Relaxed structures from a DFT study of a free-standing 1.65 nm diameter [110] nanowire of MoSi2 (I4/mmm); 72 atoms per repeat

They can include metastable forms, forms that only their symmetry keeps from distorting, and reference structures, such as a clean host or a free molecule. Many lattices were held, and may come from another functional.

A wire (24 Mo and 48 Si atoms), relaxed in PBEsol:
72
Lattice="4.5302 0 0 0 27.6 0 0 -13.8 23.9023" pbc="T F F"
Si 0.009 4.222 4.923
Si 2.268 6.601 4.928
Si 4.529 8.861 4.875
Si 2.262 11.343 5.107
Mo 2.273 4.366 6.108
Mo 0.004 6.58 6.11
Mo 2.266 8.839 6.101
Mo 4.53 11.068 6.146
Mo 0.014 2.18 6.218
Si 2.279 2.113 7.351
Si 0.008 4.32 7.413
Si 2.269 6.575 7.389
Si 0.001 8.851 7.379
Si 4.465 13.198 7.445
Si 2.261 11.182 7.454
Si 0.013 2.003 8.656
Si 2.274 4.324 8.676
Si 0.004 6.595 8.673
Si 2.267 8.833 8.667
Si 0 11.059 8.731
Si 2.25 13.338 8.812
Si 2.28 -0.228 8.932
Mo 0.014 -0.042 9.987
Mo 2.277 2.143 10.018
Mo 0.009 4.371 9.983
Mo 2.269 6.592 9.99
Mo 0.001 8.822 9.995
Mo 2.264 11.043 10.019
Mo 4.527 13.227 10.013
Si 2.28 -0.078 11.337
Si 0.013 2.122 11.274
Si 2.273 4.355 11.286
Si 0.004 6.582 11.28
Si 2.266 8.813 11.29
Si 4.529 11.073 11.292
Si 2.262 13.299 11.28
Si 0.014 -0.079 12.551
Si 2.277 2.12 12.617
Si 0.008 4.353 12.61
Si 2.269 6.581 12.621
Si 0.001 8.812 12.617
Si 2.264 11.071 12.62
Si 4.527 13.297 12.638
Mo 2.279 -0.045 13.9
Mo 0.012 2.139 13.872
Mo 2.273 4.367 13.913
Mo 0.004 6.587 13.912
Mo 2.266 8.818 13.912
Mo 4.529 11.038 13.893
Mo 2.263 13.222 13.904
Si 0.014 -0.233 14.955
Si 4.519 13.33 15.106
Si 2.277 1.996 15.234
Si 0.008 4.316 15.22
Si 2.269 6.587 15.228
Si 0.002 8.825 15.24
Si 2.266 11.051 15.181
Si 0.012 2.102 16.54
Si 2.271 4.309 16.483
Si 0.003 6.564 16.513
Si 2.266 8.84 16.528
Si 4.528 11.172 16.458
Si 2.217 13.187 16.472
Mo 2.277 2.166 17.673
Mo 0.007 4.353 17.788
Mo 2.268 6.567 17.791
Mo 0.001 8.825 17.806
Mo 2.265 11.054 17.767
Si 4.529 11.327 18.806
Si 2.273 4.205 18.972
Si 0.002 6.584 18.973
Si 2.266 8.844 19.032

A wire (24 Mo and 48 Si atoms), relaxed in PBEsol:
72
Lattice="4.5302 0 0 0 27.6 0 0 -13.8 23.9023" pbc="T F F"
Si 0 4.217 4.922
Si 2.265 6.595 4.925
Si 0 8.858 4.873
Si 2.265 11.346 5.105
Mo 2.265 4.361 6.109
Mo 0 6.576 6.108
Mo 2.265 8.834 6.098
Mo 0 11.064 6.141
Mo 0 2.177 6.219
Si 2.265 2.108 7.353
Si 0 4.316 7.413
Si 2.265 6.57 7.387
Si 0 8.847 7.376
Si 2.265 11.17 7.45
Si 0 13.199 7.437
Si 0 1.998 8.658
Si 2.265 4.318 8.677
Si 0 6.59 8.672
Si 2.265 8.827 8.665
Si 0 11.058 8.725
Si 2.265 13.332 8.8
Si 2.265 -0.236 8.939
Mo 0 -0.047 9.993
Mo 2.265 2.138 10.023
Mo 0 4.367 9.985
Mo 2.265 6.588 9.99
Mo 0 8.819 9.993
Mo 2.265 11.04 10.014
Mo 0 13.226 10.006
Si 2.265 -0.085 11.344
Si 0 2.117 11.28
Si 2.265 4.35 11.289
Si 0 6.579 11.281
Si 2.265 8.812 11.288
Si 0 11.073 11.287
Si 2.265 13.299 11.271
Si 0 -0.085 12.558
Si 2.265 2.117 12.622
Si 0 4.35 12.613
Si 2.265 6.58 12.621
Si 0 8.812 12.615
Si 2.265 11.073 12.615
Si 0 13.299 12.631
Mo 2.265 -0.047 13.909
Mo 0 2.138 13.879
Mo 2.265 4.367 13.917
Mo 0 6.588 13.912
Mo 2.265 8.819 13.909
Mo 0 11.04 13.888
Mo 2.265 13.226 13.897
Si 0 -0.236 14.963
Si 0 13.332 15.102
Si 2.265 1.998 15.244
Si 0 4.318 15.225
Si 2.265 6.59 15.23
Si 0 8.827 15.238
Si 2.265 11.058 15.177
Si 0 2.108 16.549
Si 2.265 4.316 16.489
Si 0 6.57 16.516
Si 2.265 8.847 16.526
Si 0 11.17 16.453
Si 2.265 13.199 16.466
Mo 2.265 2.177 17.683
Mo 0 4.361 17.793
Mo 2.265 6.576 17.794
Mo 0 8.834 17.804
Mo 2.265 11.064 17.762
Si 0 11.346 18.798
Si 2.265 4.217 18.98
Si 0 6.594 18.977
Si 2.265 8.858 19.029

A wire (24 Mo and 48 Si atoms), relaxed in r2SCAN:
72
Lattice="4.5302 0 0 0 27.6 0 0 -13.8 23.9023" pbc="T F F"
Si 0 4.172 4.916
Si 2.265 6.601 4.927
Si 0 8.879 4.869
Si 2.265 11.395 5.107
Mo 2.265 4.35 6.103
Mo 0 6.577 6.098
Mo 2.265 8.855 6.091
Mo 0 11.1 6.139
Mo 0 2.144 6.217
Si 2.265 2.117 7.363
Si 0 4.303 7.402
Si 2.265 6.569 7.38
Si 0 8.86 7.37
Si 2.265 11.186 7.447
Si 0 13.234 7.443
Si 0 1.979 8.661
Si 2.265 4.311 8.673
Si 0 6.59 8.664
Si 2.265 8.835 8.658
Si 0 11.081 8.72
Si 2.265 13.352 8.801
Si 2.265 -0.351 8.995
Mo 0 -0.079 9.992
Mo 2.265 2.114 10.018
Mo 0 4.355 9.981
Mo 2.265 6.589 9.986
Mo 0 8.831 9.989
Mo 2.265 11.063 10.014
Mo 0 13.258 10.009
Si 0 2.097 11.279
Si 2.265 4.337 11.285
Si 0 6.578 11.277
Si 2.265 8.819 11.286
Si 0 11.09 11.284
Si 2.265 13.316 11.269
Si 2.265 -0.104 11.353
Si 0 -0.104 12.549
Si 2.265 2.097 12.623
Si 0 4.337 12.617
Si 2.265 6.578 12.625
Si 0 8.819 12.617
Si 2.265 11.09 12.619
Si 0 13.316 12.633
Mo 2.265 -0.079 13.911
Mo 0 2.114 13.884
Mo 2.265 4.355 13.921
Mo 0 6.589 13.916
Mo 2.265 8.831 13.914
Mo 0 11.063 13.888
Mo 2.265 13.258 13.893
Si 0 -0.351 14.908
Si 0 13.352 15.102
Si 2.265 1.979 15.241
Si 0 4.311 15.23
Si 2.265 6.59 15.238
Si 0 8.835 15.245
Si 2.265 11.081 15.183
Si 0 2.116 16.539
Si 2.265 4.303 16.5
Si 0 6.569 16.522
Si 2.265 8.86 16.533
Si 0 11.186 16.455
Si 2.265 13.234 16.46
Mo 2.265 2.144 17.685
Mo 0 4.349 17.799
Mo 2.265 6.577 17.804
Mo 0 8.855 17.812
Mo 2.265 11.1 17.763
Si 0 11.394 18.795
Si 2.265 4.172 18.986
Si 0 6.601 18.975
Si 2.265 8.878 19.033
